Relaxed point defects in Ca4Ba4Sr4H5F19 (P-42m)

Each is one defect in a periodic cell, named by the atoms that it adds and removes. Nearby atoms may have rearranged, and its site needn't be the most stable one. Unless it was free, the lattice is the bulk crystal's, which may come from another functional.

Na in place of one Ca atom (Ba16Ca15F76H20NaSr16, charge -1), loosely relaxed in r2SCAN:
144
Lattice="11.5864 0 0 0 11.5864 0 0 0 17.6898" pbc="T T T"
Na 1.478 1.478 1.327
Ca 7.247 1.455 1.314
Ca 4.334 4.331 1.312
Ca 10.143 4.324 1.319
Ca 1.457 7.244 1.315
Ca 7.248 7.247 1.316
Ca 4.325 10.142 1.317
Ca 10.131 10.13 1.322
F 5.818 0.011 2.624
F 8.649 0.009 2.622
F 5.814 2.895 2.625
F 8.658 2.888 2.649
F 0.013 5.818 2.625
F 2.897 5.812 2.626
F 5.807 5.806 2.639
F 8.687 5.796 2.634
F 0.009 8.648 2.621
F 2.889 8.656 2.649
F 5.796 8.687 2.634
F 2.986 2.985 2.68
F 11.472 3.002 2.699
F 8.677 8.676 2.661
F 11.447 11.447 2.708
F 3.003 11.471 2.698
Ba 4.338 1.447 4.259
Ba 10.141 1.44 4.265
Ba 1.448 4.337 4.259
Ba 7.238 4.343 4.281
Ba 4.344 7.237 4.281
Ba 10.149 7.234 4.281
Ba 1.442 10.14 4.265
Ba 7.235 10.148 4.281
F 8.69 8.688 5.948
F 2.893 0.002 5.959
F 5.79 0.002 5.954
F 0.001 2.893 5.955
F 2.896 2.896 5.953
F 5.792 2.898 5.956
F 8.686 2.897 5.954
F 0.003 5.79 5.955
F 2.898 5.792 5.953
F 5.794 5.793 5.955
F 8.691 5.792 5.956
F 2.897 8.685 5.955
F 5.793 8.689 5.953
F 11.585 8.683 5.964
F 0 11.585 5.962
F 8.684 11.584 5.962
Sr 7.239 1.449 7.387
Sr 1.446 1.451 7.385
Sr 4.34 4.344 7.388
Sr 10.144 4.337 7.383
Sr 1.453 7.236 7.387
Sr 7.242 7.243 7.387
Sr 4.341 10.14 7.383
Sr 10.138 10.139 7.387
H 0 2.896 8.847
F 2.899 2.896 8.845
H 5.794 2.897 8.844
F 8.687 2.899 8.844
H 2.898 5.794 8.846
F 5.796 5.794 8.844
H 8.69 5.793 8.845
F 11.583 5.794 8.845
F 2.898 8.69 8.844
H 5.793 8.69 8.847
F 8.689 8.687 8.846
H 11.585 8.688 8.846
F -0.001 11.584 8.845
H 2.897 11.584 8.845
F 5.793 11.584 8.845
H 8.689 11.584 8.848
Sr 10.136 1.45 10.286
Sr 4.348 1.45 10.291
Sr 1.449 4.346 10.288
Sr 7.241 4.343 10.295
Sr 4.343 7.24 10.291
Sr 10.137 7.241 10.297
Sr 1.449 10.134 10.29
Sr 7.242 10.137 10.294
F 5.794 0 11.737
F 8.689 0.001 11.738
F 2.9 2.901 11.728
F 5.796 2.895 11.74
F 8.69 2.896 11.742
F 11.583 2.9 11.723
F 0.001 5.793 11.737
F 2.895 5.794 11.739
F 5.794 5.794 11.733
F 8.689 5.791 11.74
F 0.001 8.688 11.739
F 2.897 8.688 11.741
F 5.792 8.688 11.738
F 8.689 8.689 11.741
F 2.9 11.582 11.723
F 11.581 11.581 11.722
Ba 1.443 1.442 13.384
Ba 7.238 1.443 13.412
Ba 4.349 4.348 13.406
Ba 10.146 4.345 13.409
Ba 1.444 7.238 13.412
Ba 7.237 7.236 13.409
Ba 4.346 10.145 13.409
Ba 10.144 10.142 13.407
F 0.007 0.009 15.031
F 2.888 0.007 15.034
F 0.01 2.89 15.034
F 2.89 2.887 14.996
F 8.693 2.894 15.033
F 2.896 8.691 15.032
F 8.69 8.688 15.031
F 5.799 2.904 15.058
F 2.903 5.797 15.057
F 5.793 5.793 15.056
F 8.689 5.788 15.057
F 11.582 5.796 15.057
F 5.79 8.689 15.057
F 11.582 8.69 15.061
F 5.795 11.583 15.057
F 8.69 11.581 15.059
Ca 4.314 1.463 16.406
Ca 10.156 1.452 16.405
Ca 1.463 4.312 16.406
Ca 7.254 4.324 16.389
Ca 10.139 7.246 16.389
Ca 4.325 7.252 16.388
Ca 7.248 10.138 16.388
Ca 1.454 10.154 16.406
F 3.015 3.013 17.614
H 11.531 2.969 17.647
H 2.973 11.528 17.647
H 11.48 11.477 17.633
H 8.658 0.002 17.682
H 5.833 2.888 17.681
F 8.682 2.892 17.684
H 0.001 5.809 17.678
H 2.89 5.831 17.681
H 5.798 5.795 17.681
H 8.685 5.795 17.68
H 0.003 8.656 17.681
F 2.892 8.68 17.684
H 5.797 8.682 17.682
F 8.682 8.681 17.685
H 5.81 11.584 17.68

Na in place of one Ca atom (Ba16Ca15F76H20NaSr16, charge +1), loosely relaxed in r2SCAN:
144
Lattice="11.5864 0 0 0 11.5864 0 0 0 17.6898" pbc="T T T"
H 5.858 8.672 0.02
F 8.686 8.652 0.013
H 1.313 11.449 0.56
Ca 7.25 1.477 1.367
Ca 10.099 4.343 1.356
Ca 4.351 4.352 1.355
Ca 1.445 7.213 1.391
Ca 7.25 7.195 1.353
Ca 4.469 10 1.424
Ca 9.992 10.006 1.441
Na 1.461 2.041 1.47
F 11.473 11.477 2.438
F 3.037 11.458 2.486
F 5.813 2.875 2.594
F 8.663 2.865 2.629
F 0.009 5.814 2.623
F 2.882 5.809 2.621
F 5.793 5.773 2.627
F 8.688 5.768 2.625
F 2.902 8.62 2.611
F 11.553 8.633 2.605
F 5.861 11.548 2.614
F 8.639 11.542 2.622
F 2.999 3.039 2.731
F 11.48 3.042 2.716
F 5.826 8.63 2.676
F 8.645 8.626 2.698
Ba 4.332 1.415 4.239
Ba 10.162 1.413 4.239
Ba 1.447 10.169 4.184
Ba 7.235 4.318 4.306
Ba 1.442 4.36 4.334
Ba 4.341 7.205 4.325
Ba 10.14 7.201 4.33
Ba 7.237 10.123 4.355
F 2.9 2.869 5.935
F 5.781 2.863 5.925
F 8.703 2.86 5.916
F 11.58 2.866 5.942
F 0.018 8.703 5.9
F 2.874 8.704 5.896
F 0.014 11.564 5.901
F 2.883 11.568 5.902
F 5.778 11.579 5.946
F 8.707 11.578 5.944
F 2.897 5.792 5.976
F 5.795 5.767 5.953
F 8.68 5.764 5.957
F 11.581 5.788 5.98
F 5.779 8.669 5.966
F 8.699 8.668 5.964
Sr 1.448 1.424 7.367
Sr 7.242 1.436 7.384
Sr 4.343 4.318 7.389
Sr 10.137 4.315 7.391
Sr 7.238 7.226 7.401
Sr 1.446 7.251 7.39
Sr 4.324 10.134 7.378
Sr 10.155 10.132 7.381
H 0 2.87 8.847
F 2.893 2.871 8.841
H 5.791 2.882 8.84
F 8.69 2.882 8.84
H 2.893 5.781 8.838
F 5.788 5.785 8.84
H 8.691 5.784 8.84
F 11.584 5.782 8.837
H 0.002 8.688 8.845
F 2.89 8.692 8.844
H 5.791 8.687 8.847
F 8.69 8.687 8.843
F 0.007 11.573 8.847
F 5.784 11.579 8.842
H 8.697 11.576 8.845
H 2.887 11.572 8.853
Sr 4.334 1.439 10.287
Sr 10.148 1.435 10.285
Sr 1.448 4.31 10.267
Sr 7.24 4.341 10.266
Sr 4.342 7.246 10.271
Sr 10.134 7.244 10.27
Sr 1.447 10.13 10.302
Sr 7.242 10.139 10.277
F 5.782 2.903 11.718
F 8.7 2.901 11.716
F 2.898 5.769 11.69
F 5.798 5.808 11.722
F 8.68 5.806 11.729
F 11.577 5.766 11.686
F 5.785 11.585 11.742
F 8.7 11.582 11.748
F 0.025 2.851 11.788
F 2.872 2.856 11.792
F 2.903 8.693 11.769
F 5.775 8.717 11.762
F 8.7 8.711 11.761
F 11.576 8.689 11.762
F 0.01 11.578 11.793
F 2.887 11.58 11.796
Ba 7.238 1.466 13.339
Ba 4.348 4.368 13.348
Ba 10.139 4.359 13.347
Ba 1.44 7.169 13.32
Ba 7.233 7.249 13.366
Ba 10.133 10.15 13.405
Ba 4.358 10.161 13.41
Ba 1.446 1.407 13.46
F 8.679 0.045 15.043
F 2.917 2.89 15.002
F 8.658 2.949 14.993
F 11.563 2.881 15.029
F 5.824 2.958 15.014
F 0.002 5.762 15.049
F 2.897 5.773 15.048
F 5.788 5.821 15.041
F 8.692 5.814 15.038
F 2.901 8.614 14.954
F 11.572 8.605 15.004
F 8.679 8.709 15.043
F 5.806 0.057 15.05
F 5.798 8.719 15.075
F -0.001 11.544 15.37
F 2.901 11.561 15.415
Ca 1.462 9.871 16.196
Ca 4.457 1.625 16.303
Ca 10.015 1.599 16.286
Ca 1.47 4.351 16.339
Ca 7.247 4.384 16.344
Ca 4.367 7.239 16.342
Ca 10.085 7.213 16.333
Ca 7.258 10.108 16.333
F 2.984 2.937 17.648
H 11.507 2.909 17.647
F 2.984 8.897 17.619
H 5.592 0.001 17.677
H 1.61 0.24 17.679
H 5.843 2.905 17.653
F 8.648 2.91 17.661
H 5.784 5.797 17.673
H 8.676 5.79 17.671
H 2.874 5.889 17.676
H 11.574 5.891 17.681
H 0.006 8.946 17.67
H 8.858 11.58 17.675

Na in place of one Ca atom (Ba16Ca15F76H20NaSr16, atomic moments summing to 0.3 μB), loosely relaxed in r2SCAN:
144
Lattice="11.5864 0 0 0 11.5864 0 0 0 17.6898" pbc="T T T"
H 5.648 0.01 0.003
H 5.802 5.786 0.001
H 8.662 5.782 -0.001
F 8.668 8.646 0.018
H 5.847 8.661 0.023
H 8.81 11.585 -0.001
H 1.343 11.433 0.552
Ca 7.251 1.474 1.364
Na 1.455 2.059 1.433
Ca 4.345 4.36 1.351
Ca 10.105 4.353 1.354
Ca 7.251 7.201 1.351
Ca 1.454 7.251 1.356
Ca 4.445 9.997 1.406
Ca 9.997 10.003 1.423
F 11.461 11.479 2.428
F 3.047 11.455 2.507
F 5.811 2.878 2.603
F 8.661 2.865 2.642
F 0.016 5.83 2.623
F 2.886 5.818 2.622
F 5.796 5.777 2.636
F 8.688 5.768 2.638
F 2.901 8.622 2.642
F 11.551 8.64 2.626
F 8.639 11.54 2.635
F 5.859 11.554 2.622
F 2.99 3.037 2.729
F 11.483 3.049 2.72
F 5.817 8.636 2.675
F 8.646 8.627 2.703
Ba 4.332 1.418 4.239
Ba 10.159 1.414 4.235
Ba 1.444 10.169 4.185
Ba 7.235 4.313 4.307
Ba 1.446 4.373 4.326
Ba 4.337 7.209 4.327
Ba 10.143 7.207 4.328
Ba 7.234 10.122 4.349
F 2.899 2.876 5.93
F 5.781 2.864 5.921
F 8.706 2.86 5.913
F 11.582 2.873 5.931
F 0.016 8.704 5.89
F 2.875 8.707 5.892
F 0.01 11.571 5.894
F 2.883 11.574 5.89
F 5.778 11.579 5.942
F 8.705 11.578 5.936
F 2.898 5.794 5.977
F 5.798 5.769 5.952
F 8.68 5.763 5.951
F 11.581 5.79 5.978
F 5.781 8.668 5.969
F 8.695 8.667 5.963
Sr 1.45 1.423 7.371
Sr 7.242 1.435 7.379
Sr 4.342 4.319 7.389
Sr 10.14 4.318 7.393
Sr 7.243 7.226 7.406
Sr 1.443 7.258 7.393
Sr 4.319 10.143 7.386
Sr 10.158 10.133 7.381
H 0.002 2.88 8.836
F 2.89 2.886 8.837
H 5.8 2.892 8.821
F 8.681 2.889 8.829
F 0.003 5.776 8.838
H 2.894 5.778 8.839
F 5.792 5.781 8.832
H 8.686 5.78 8.825
F 2.892 8.69 8.828
H 5.8 8.689 8.844
F 8.681 8.696 8.844
H 11.583 8.687 8.82
F 0.002 11.577 8.823
H 2.894 11.582 8.813
F 5.799 11.577 8.84
H 8.687 11.575 8.841
Sr 4.337 1.442 10.278
Sr 10.147 1.448 10.285
Sr 1.442 4.301 10.311
Sr 7.245 4.352 10.278
Sr 4.353 7.247 10.277
Sr 10.124 7.236 10.27
Sr 1.452 10.144 10.339
Sr 7.237 10.137 10.326
F 2.927 0.04 11.691
F 11.557 0.036 11.692
F 5.789 2.907 11.701
F 8.693 2.905 11.709
F 2.896 5.783 11.695
F 5.803 5.807 11.725
F 8.678 5.806 11.731
F 11.581 5.782 11.697
F 2.938 8.661 11.681
F 11.541 8.658 11.666
F 0.024 2.84 11.791
F 2.877 2.845 11.79
F 5.757 8.721 11.775
F 8.72 8.715 11.77
F 5.767 11.585 11.752
F 8.715 11.581 11.752
Ba 7.238 1.442 13.335
Ba 4.327 4.36 13.344
Ba 10.164 4.352 13.346
Ba 1.441 7.261 13.329
Ba 7.234 7.285 13.368
Ba 4.245 10.166 13.429
Ba 10.242 10.156 13.427
Ba 1.446 1.3 13.483
F 5.79 0.065 15.047
F 8.682 0.05 15.038
F 2.926 2.857 14.987
F 8.655 2.95 14.987
F 11.559 2.855 15.022
F 5.832 2.962 15.008
F 0.013 5.734 15.043
F 2.888 5.738 15.037
F 5.793 5.816 15.041
F 8.686 5.809 15.032
F 3 8.49 15.034
F 8.681 8.723 15.036
F 11.488 8.495 15.083
F 5.801 8.731 15.07
F 11.51 0.002 15.535
F 2.966 0.011 15.622
Ca 1.465 9.875 16.073
Ca 4.464 1.633 16.31
Ca 10.006 1.606 16.294
Ca 1.472 4.335 16.292
Ca 7.252 4.377 16.321
Ca 4.383 7.216 16.343
Ca 10.065 7.201 16.335
Ca 7.258 10.119 16.286
H 11.497 2.944 17.65
F 2.994 2.963 17.649
H 1.619 0.225 17.66
H 5.852 2.921 17.674
F 8.645 2.928 17.673
H 2.893 5.875 17.686
H 11.566 5.881 17.685
H -0.001 8.918 17.688
F 2.946 8.87 17.655
